Relaxed structures from a DFT study of Al(CH3CH(CH2)CH3)(iPr-amd) adsorbed on Al-terminated θ-CuAl2(001)

They can include metastable forms and reference structures, such as a clean host or a free molecule. Learned potentials proposed many of the starting structures, and made any amorphous part.

A slab (Al81C12Cu30H26N2), relaxed in rev-vdW-DF2 with the first 60 atoms held:
151
Lattice="13.5152 0 0 0 13.5152 0 0 0 25" pbc="T T F"
Al 2.275 0.068 6
Al 5.474 0.428 6
Al 13.447 2.275 6
Al 3.131 2.635 6
Al 7.681 2.771 6
Al 10.88 3.131 6
Al 5.338 4.978 6
Al 8.537 5.338 6
Al 13.087 5.474 6
Al 2.771 5.834 6
Al 10.744 7.681 6
Al 0.428 8.041 6
Al 4.978 8.177 6
Al 8.177 8.537 6
Al 2.635 10.384 6
Al 5.834 10.744 6
Al 10.384 10.88 6
Al 0.068 11.24 6
Al 8.041 13.087 6
Al 11.24 13.447 6
Cu 0 0 7.218
Cu 9.461 1.352 7.218
Cu 5.406 2.703 7.218
Cu 1.352 4.055 7.218
Cu 10.812 5.406 7.218
Cu 6.758 6.758 7.218
Cu 2.703 8.109 7.218
Cu 12.164 9.461 7.218
Cu 8.109 10.812 7.218
Cu 4.055 12.164 7.218
Al 3.987 0.924 8.435
Al 7.186 1.284 8.435
Al 11.736 1.419 8.435
Al 1.419 1.779 8.435
Al 9.393 3.627 8.435
Al 12.591 3.987 8.435
Al 3.627 4.122 8.435
Al 6.826 4.482 8.435
Al 1.284 6.33 8.435
Al 4.482 6.69 8.435
Al 9.033 6.826 8.435
Al 12.232 7.186 8.435
Al 6.69 9.033 8.435
Al 9.889 9.393 8.435
Al 0.924 9.529 8.435
Al 4.122 9.889 8.435
Al 12.096 11.736 8.435
Al 1.779 12.096 8.435
Al 6.33 12.232 8.435
Al 9.529 12.591 8.435
Cu 0 0 9.653
Cu 9.461 1.352 9.653
Cu 5.406 2.703 9.653
Cu 1.352 4.055 9.653
Cu 10.812 5.406 9.653
Cu 6.758 6.758 9.653
Cu 2.703 8.109 9.653
Cu 12.164 9.461 9.653
Cu 8.109 10.812 9.653
Cu 4.055 12.164 9.653
Al 2.272 0.063 10.828
Al 5.474 0.414 10.813
Al 13.425 2.284 10.805
Al 3.13 2.595 10.8
Al 7.686 2.784 10.817
Al 10.893 3.133 10.797
Al 5.35 4.96 10.815
Al 8.541 5.315 10.807
Al 13.111 5.475 10.795
Al 2.829 5.793 10.765
Al 10.747 7.709 10.844
Al 0.428 8.018 10.762
Al 5.029 8.194 10.793
Al 8.201 8.537 10.786
Al 2.554 10.388 10.829
Al 5.828 10.739 10.795
Al 10.407 10.897 10.811
Al 8.017 13.097 10.815
Al 11.229 13.419 10.778
Al 0.005 11.238 10.894
Cu 13.513 0.03 12.1
Cu 9.434 1.357 12.108
Cu 5.412 2.694 12.124
Cu 1.353 4.027 12.106
Cu 10.828 5.424 12.124
Cu 6.784 6.737 12.108
Cu 2.826 8.05 12.066
Cu 8.093 10.85 12.104
Cu 3.972 12.134 12.154
Cu 12.215 9.508 12.31
Al 11.713 1.472 13.029
Al 9.053 6.907 13.04
Al 12.433 7.076 12.99
Al 4.285 9.841 13.004
Al 1.619 11.921 13.026
Al 9.641 12.566 13.019
Al 3.968 0.919 13.106
Al 7.156 1.212 13.084
Al 1.487 1.756 13.071
Al 9.397 3.635 13.104
Al 12.579 3.934 13.09
Al 3.623 4.109 13.098
Al 6.904 4.449 13.087
Al 1.423 6.255 13.09
Al 4.532 6.566 13.061
Al 6.762 9.009 13.126
Al 9.814 9.407 13.081
Al 6.285 12.258 13.094
Al 1.067 9.118 13.205
Al 12.148 11.932 13.344
Al 12.42 9.55 14.875
C 0.881 11.146 14.934
H 10.901 6.763 15.14
N 0.894 9.627 15.05
N 12.914 11.487 15.117
H 3.377 8.367 15.22
H 11.962 0.705 15.592
H 2.881 11.512 15.637
H 1.875 12.954 15.617
H 0.202 0.525 15.786
C 1.864 11.877 15.842
H 10.396 12.298 15.909
H 1.104 7.837 16.01
H 10.264 9.093 16.055
C 12.748 0.255 16.224
H 13.134 6.474 16.168
C 11.033 7.088 16.195
C 11.25 8.613 16.214
C 3.012 8.741 16.188
C 1.488 8.857 16.197
C 12.529 12.26 16.348
H 3.512 9.694 16.407
H 8.872 7.215 16.488
C 11.069 12.014 16.733
H 12.019 5.228 16.757
C 12.221 6.311 16.761
H 9.565 5.623 16.895
C 9.744 6.71 16.933
H 1.675 11.767 16.921
H 3.325 8.019 16.959
H 10.871 10.969 16.998
H 12.675 0.728 17.216
H 11.547 8.909 17.238
H 13.155 11.885 17.176
C 1.001 9.272 17.594
H 13.463 9.576 17.601
H 10.814 12.637 17.604
H 12.426 6.613 17.802
H 9.803 7.01 17.993
H 1.603 10.092 18.01
H 1.101 8.416 18.278

A slab (Al81C12Cu30H26N2), relaxed in rev-vdW-DF2 with the first 60 atoms held:
151
Lattice="13.5152 0 0 0 13.5152 0 0 0 25" pbc="T T F"
Al 2.275 0.068 6
Al 5.474 0.428 6
Al 13.447 2.275 6
Al 3.131 2.635 6
Al 7.681 2.771 6
Al 10.88 3.131 6
Al 5.338 4.978 6
Al 8.537 5.338 6
Al 13.087 5.474 6
Al 2.771 5.834 6
Al 10.744 7.681 6
Al 0.428 8.041 6
Al 4.978 8.177 6
Al 8.177 8.537 6
Al 2.635 10.384 6
Al 5.834 10.744 6
Al 10.384 10.88 6
Al 0.068 11.24 6
Al 8.041 13.087 6
Al 11.24 13.447 6
Cu 0 0 7.218
Cu 9.461 1.352 7.218
Cu 5.406 2.703 7.218
Cu 1.352 4.055 7.218
Cu 10.812 5.406 7.218
Cu 6.758 6.758 7.218
Cu 2.703 8.109 7.218
Cu 12.164 9.461 7.218
Cu 8.109 10.812 7.218
Cu 4.055 12.164 7.218
Al 3.987 0.924 8.435
Al 7.186 1.284 8.435
Al 11.736 1.419 8.435
Al 1.419 1.779 8.435
Al 9.393 3.627 8.435
Al 12.591 3.987 8.435
Al 3.627 4.122 8.435
Al 6.826 4.482 8.435
Al 1.284 6.33 8.435
Al 4.482 6.69 8.435
Al 9.033 6.826 8.435
Al 12.232 7.186 8.435
Al 6.69 9.033 8.435
Al 9.889 9.393 8.435
Al 0.924 9.529 8.435
Al 4.122 9.889 8.435
Al 12.096 11.736 8.435
Al 1.779 12.096 8.435
Al 6.33 12.232 8.435
Al 9.529 12.591 8.435
Cu 0 0 9.653
Cu 9.461 1.352 9.653
Cu 5.406 2.703 9.653
Cu 1.352 4.055 9.653
Cu 10.812 5.406 9.653
Cu 6.758 6.758 9.653
Cu 2.703 8.109 9.653
Cu 12.164 9.461 9.653
Cu 8.109 10.812 9.653
Cu 4.055 12.164 9.653
Al 3.097 2.594 10.75
Al 2.238 0.058 10.846
Al 13.453 2.252 10.824
Al 7.691 2.771 10.819
Al 10.921 3.099 10.766
Al 5.308 4.981 10.812
Al 8.528 5.316 10.814
Al 13.091 5.472 10.83
Al 2.77 5.828 10.819
Al 10.735 7.683 10.81
Al 0.438 8.031 10.846
Al 4.978 8.202 10.822
Al 8.196 8.531 10.815
Al 2.609 10.414 10.77
Al 5.817 10.746 10.814
Al 10.419 10.922 10.793
Al 0.074 11.252 10.803
Al 8.037 13.093 10.827
Al 5.463 0.422 10.851
Al 11.266 13.454 10.87
Cu 13.502 0.003 12.059
Cu 5.401 2.693 12.128
Cu 1.323 4.02 12.134
Cu 10.814 5.394 12.126
Cu 6.747 6.758 12.13
Cu 2.685 8.143 12.15
Cu 12.2 9.424 12.098
Cu 8.113 10.81 12.124
Cu 9.541 1.332 12.185
Cu 3.967 12.21 12.183
Al 3.715 1.078 12.976
Al 12.478 3.76 12.97
Al 1.043 9.86 13.017
Al 9.668 12.514 13.023
Al 7.192 1.225 13.087
Al 9.354 3.625 13.059
Al 3.592 4.1 13.091
Al 6.865 4.462 13.079
Al 1.26 6.323 13.11
Al 4.435 6.605 13.064
Al 9.051 6.881 13.078
Al 12.291 7.148 13.087
Al 6.636 9.056 13.082
Al 9.918 9.363 13.069
Al 4.152 9.921 13.078
Al 6.316 12.259 13.091
Al 12.234 11.59 13.217
Al 1.145 1.843 13.398
Al 11.833 1.178 13.475
Al 1.678 12.476 13.522
N 12.539 0.853 15.331
C 0.557 1.127 15.28
N 1.189 13.212 15.345
H 4.101 13.004 15.447
H 9.76 1.037 15.544
H 10.784 3.194 15.57
Al 12.892 12.431 15.557
H 12.694 9.408 15.695
H 2.904 10.988 15.685
H 10.368 10.663 15.813
H 3.587 1.057 16.1
H 0.623 3.053 16.241
H 2.123 2.163 16.349
H 12.342 3.551 16.337
C 3.573 13.492 16.283
C 10.335 0.73 16.434
C 1.034 2.048 16.391
C 11.441 2.934 16.416
C 2.168 12.894 16.445
H 10.408 13.15 16.427
C 11.703 1.421 16.451
H 1.395 10.83 16.61
C 2.345 11.375 16.555
C 12.562 9.192 16.771
H 12.046 8.222 16.851
H 9.84 9.393 16.941
C 10.344 10.37 16.879
H 0.048 9.077 17.217
H 4.156 13.297 17.197
H 9.755 1.024 17.322
H 10.914 3.223 17.34
H 12.203 1.178 17.405
H 0.769 1.723 17.413
H 9.722 11.106 17.413
C 12.477 11.67 17.379
H 1.736 13.258 17.395
C 11.761 10.304 17.454
H 2.931 11.135 17.455
H 13.427 11.608 17.94
H 11.873 12.416 17.929
H 11.664 10.027 18.523

A slab (Al81C12Cu30H26N2), relaxed in rev-vdW-DF2 with the first 60 atoms held:
151
Lattice="13.5152 0 0 0 13.5152 0 0 0 25" pbc="T T F"
Al 2.275 0.068 6
Al 5.474 0.428 6
Al 13.447 2.275 6
Al 3.131 2.635 6
Al 7.681 2.771 6
Al 10.88 3.131 6
Al 5.338 4.978 6
Al 8.537 5.338 6
Al 13.087 5.474 6
Al 2.771 5.834 6
Al 10.744 7.681 6
Al 0.428 8.041 6
Al 4.978 8.177 6
Al 8.177 8.537 6
Al 2.635 10.384 6
Al 5.834 10.744 6
Al 10.384 10.88 6
Al 0.068 11.24 6
Al 8.041 13.087 6
Al 11.24 13.447 6
Cu 0 0 7.218
Cu 9.461 1.352 7.218
Cu 5.406 2.703 7.218
Cu 1.352 4.055 7.218
Cu 10.812 5.406 7.218
Cu 6.758 6.758 7.218
Cu 2.703 8.109 7.218
Cu 12.164 9.461 7.218
Cu 8.109 10.812 7.218
Cu 4.055 12.164 7.218
Al 3.987 0.924 8.435
Al 7.186 1.284 8.435
Al 11.736 1.419 8.435
Al 1.419 1.779 8.435
Al 9.393 3.627 8.435
Al 12.591 3.987 8.435
Al 3.627 4.122 8.435
Al 6.826 4.482 8.435
Al 1.284 6.33 8.435
Al 4.482 6.69 8.435
Al 9.033 6.826 8.435
Al 12.232 7.186 8.435
Al 6.69 9.033 8.435
Al 9.889 9.393 8.435
Al 0.924 9.529 8.435
Al 4.122 9.889 8.435
Al 12.096 11.736 8.435
Al 1.779 12.096 8.435
Al 6.33 12.232 8.435
Al 9.529 12.591 8.435
Cu 0 0 9.653
Cu 9.461 1.352 9.653
Cu 5.406 2.703 9.653
Cu 1.352 4.055 9.653
Cu 10.812 5.406 9.653
Cu 6.758 6.758 9.653
Cu 2.703 8.109 9.653
Cu 12.164 9.461 9.653
Cu 8.109 10.812 9.653
Cu 4.055 12.164 9.653
Al 2.29 0.085 10.807
Al 5.529 0.437 10.759
Al 13.401 2.265 10.816
Al 3.142 2.617 10.815
Al 7.704 2.766 10.825
Al 5.355 4.974 10.848
Al 8.537 5.303 10.771
Al 13.07 5.46 10.834
Al 2.802 5.816 10.809
Al 10.722 7.682 10.816
Al 0.405 8.014 10.809
Al 4.993 8.211 10.805
Al 8.189 8.544 10.815
Al 2.61 10.388 10.803
Al 10.378 10.914 10.773
Al 11.231 13.445 10.798
Al 10.862 3.117 10.865
Al 5.854 10.764 10.851
Al 0.055 11.232 10.853
Al 8.073 13.112 10.858
Cu 9.481 1.354 12.048
Cu 5.462 2.718 12.139
Cu 1.349 4.031 12.136
Cu 6.755 6.765 12.125
Cu 2.699 8.1 12.115
Cu 12.138 9.489 12.146
Cu 4.069 12.168 12.123
Cu 0.014 13.473 12.11
Cu 10.768 5.337 12.177
Cu 8.134 10.901 12.188
Al 12.555 3.829 13.035
Al 7.096 4.463 13.01
Al 11.753 11.833 13.017
Al 6.363 12.518 12.987
Al 4.032 0.939 13.095
Al 1.511 1.717 13.053
Al 3.644 4.141 13.1
Al 1.214 6.34 13.067
Al 4.462 6.637 13.074
Al 9.03 6.848 13.087
Al 12.235 7.174 13.086
Al 6.674 9.06 13.09
Al 9.851 9.356 13.08
Al 0.93 9.552 13.089
Al 4.168 9.865 13.078
Al 1.788 12.03 13.081
Al 11.747 1.222 13.211
Al 7.316 1.508 13.322
Al 9.525 3.375 13.489
Al 9.294 12.894 13.539
C 8.19 1.555 15.227
N 8.971 0.218 15.348
H 10.467 5.077 15.274
N 9.303 2.619 15.365
H 7.332 11.377 15.543
Al 10.687 1.237 15.563
H 0.146 2.147 15.609
H 13.231 13.049 15.613
H 6.15 1.155 15.839
H 9.728 11.058 15.755
H 8.257 4.3 16.103
C 7.017 1.737 16.187
H 6.702 2.791 16.161
C 10.357 4.646 16.283
H 6.461 12.738 16.291
C 9.151 3.709 16.385
C 7.324 12.073 16.399
H 11.293 4.121 16.532
C 8.664 12.81 16.494
C 9.769 11.756 16.608
H 10.776 12.191 16.636
H 1.535 1.846 16.685
C 0.449 2.03 16.666
H 1.107 12.872 16.708
C 0.021 13.062 16.674
H 10.236 5.484 16.985
H 7.204 1.462 17.236
H 0.257 2.992 17.169
H 13.035 12.221 17.18
C 13.186 0.887 17.323
C 11.671 1.175 17.318
H 7.175 11.471 17.31
H 8.669 13.412 17.424
H 9.627 11.166 17.526
H 11.51 2.156 17.798
C 8.981 3.231 17.85
H 11.156 0.449 17.977
H 9.222 2.168 17.969
H 7.956 3.384 18.212
H 0.004 0.836 18.379
H 9.654 3.789 18.516

A slab (Al81C12Cu30H26N2), relaxed in rev-vdW-DF2 with the first 60 atoms held:
151
Lattice="13.5152 0 0 0 13.5152 0 0 0 25" pbc="T T F"
Al 2.275 0.068 6
Al 5.474 0.428 6
Al 13.447 2.275 6
Al 3.131 2.635 6
Al 7.681 2.771 6
Al 10.88 3.131 6
Al 5.338 4.978 6
Al 8.537 5.338 6
Al 13.087 5.474 6
Al 2.771 5.834 6
Al 10.744 7.681 6
Al 0.428 8.041 6
Al 4.978 8.177 6
Al 8.177 8.537 6
Al 2.635 10.384 6
Al 5.834 10.744 6
Al 10.384 10.88 6
Al 0.068 11.24 6
Al 8.041 13.087 6
Al 11.24 13.447 6
Cu 0 0 7.218
Cu 9.461 1.352 7.218
Cu 5.406 2.703 7.218
Cu 1.352 4.055 7.218
Cu 10.812 5.406 7.218
Cu 6.758 6.758 7.218
Cu 2.703 8.109 7.218
Cu 12.164 9.461 7.218
Cu 8.109 10.812 7.218
Cu 4.055 12.164 7.218
Al 3.987 0.924 8.435
Al 7.186 1.284 8.435
Al 11.736 1.419 8.435
Al 1.419 1.779 8.435
Al 9.393 3.627 8.435
Al 12.591 3.987 8.435
Al 3.627 4.122 8.435
Al 6.826 4.482 8.435
Al 1.284 6.33 8.435
Al 4.482 6.69 8.435
Al 9.033 6.826 8.435
Al 12.232 7.186 8.435
Al 6.69 9.033 8.435
Al 9.889 9.393 8.435
Al 0.924 9.529 8.435
Al 4.122 9.889 8.435
Al 12.096 11.736 8.435
Al 1.779 12.096 8.435
Al 6.33 12.232 8.435
Al 9.529 12.591 8.435
Cu 0 0 9.653
Cu 9.461 1.352 9.653
Cu 5.406 2.703 9.653
Cu 1.352 4.055 9.653
Cu 10.812 5.406 9.653
Cu 6.758 6.758 9.653
Cu 2.703 8.109 9.653
Cu 12.164 9.461 9.653
Cu 8.109 10.812 9.653
Cu 4.055 12.164 9.653
Al 2.306 0.107 10.806
Al 5.499 0.429 10.779
Al 13.447 2.282 10.827
Al 10.874 3.126 10.847
Al 5.333 4.957 10.827
Al 8.503 5.293 10.756
Al 13.1 5.479 10.816
Al 2.808 5.807 10.777
Al 10.713 7.686 10.812
Al 0.418 8.022 10.814
Al 4.979 8.162 10.838
Al 8.174 8.53 10.818
Al 2.623 10.387 10.808
Al 5.842 10.723 10.845
Al 10.382 10.906 10.825
Al 0.084 11.237 10.819
Al 8.03 13.111 10.777
Al 11.223 13.449 10.822
Al 3.156 2.645 10.875
Al 7.649 2.757 10.857
Cu 5.4 2.689 12.051
Cu 10.813 5.401 12.127
Cu 6.726 6.712 12.135
Cu 2.704 8.104 12.122
Cu 12.151 9.465 12.131
Cu 4.092 12.118 12.094
Cu 0.006 13.514 12.129
Cu 9.391 1.391 12.182
Cu 1.438 4.043 12.179
Cu 8.085 10.842 12.151
Al 9.158 3.766 12.986
Al 4.364 6.482 13.018
Al 6.438 12.565 13.015
Al 4.093 0.801 13.13
Al 11.733 1.461 13.09
Al 1.529 1.724 13.056
Al 12.61 3.941 13.088
Al 1.251 6.34 13.064
Al 9.001 6.808 13.083
Al 12.275 7.168 13.079
Al 6.669 9.011 13.114
Al 9.84 9.312 13.067
Al 0.941 9.586 13.08
Al 4.189 9.846 13.079
Al 12.028 11.765 13.082
Al 1.811 12.066 13.081
Al 9.538 12.624 13.101
Al 6.576 4.501 13.323
Al 7.116 1.64 13.535
Al 3.748 3.897 13.493
C 6.006 3.821 15.227
H 1.885 4.548 15.294
N 6.598 2.391 15.353
N 4.483 3.577 15.367
Al 4.753 1.638 15.468
H 9.454 2.117 15.554
H 3.016 12.686 15.6
H 7.587 5.175 15.821
H 5.402 12.022 15.78
H 8.038 0.085 15.868
H 5.966 5.786 16.103
H 8.961 3.719 16.152
C 6.585 4.878 16.166
H 1.95 3.076 16.294
C 2.237 4.139 16.255
H 3.966 5.389 16.321
H 4.341 10.689 16.284
C 8.927 2.644 16.366
C 3.744 4.313 16.444
C 7.504 2.098 16.516
C 4.668 11.709 16.542
C 3.482 12.67 16.61
C 7.588 0.588 16.741
H 6.605 0.137 16.924
C 3.91 0.594 16.953
H 1.698 4.667 17.055
H 2.993 1.174 17.175
H 6.676 4.606 17.229
H 9.489 2.466 17.297
H 2.09 11.133 17.305
H 7.048 2.544 17.419
H 5.188 11.658 17.515
H 8.226 0.376 17.612
C 2.423 12.145 17.585
H 1.539 12.801 17.601
H 4.496 0.601 17.893
C 4.103 3.893 17.879
H 5.177 3.746 18.034
H 3.593 2.961 18.156
H 3.771 4.675 18.58
H 2.827 12.099 18.61
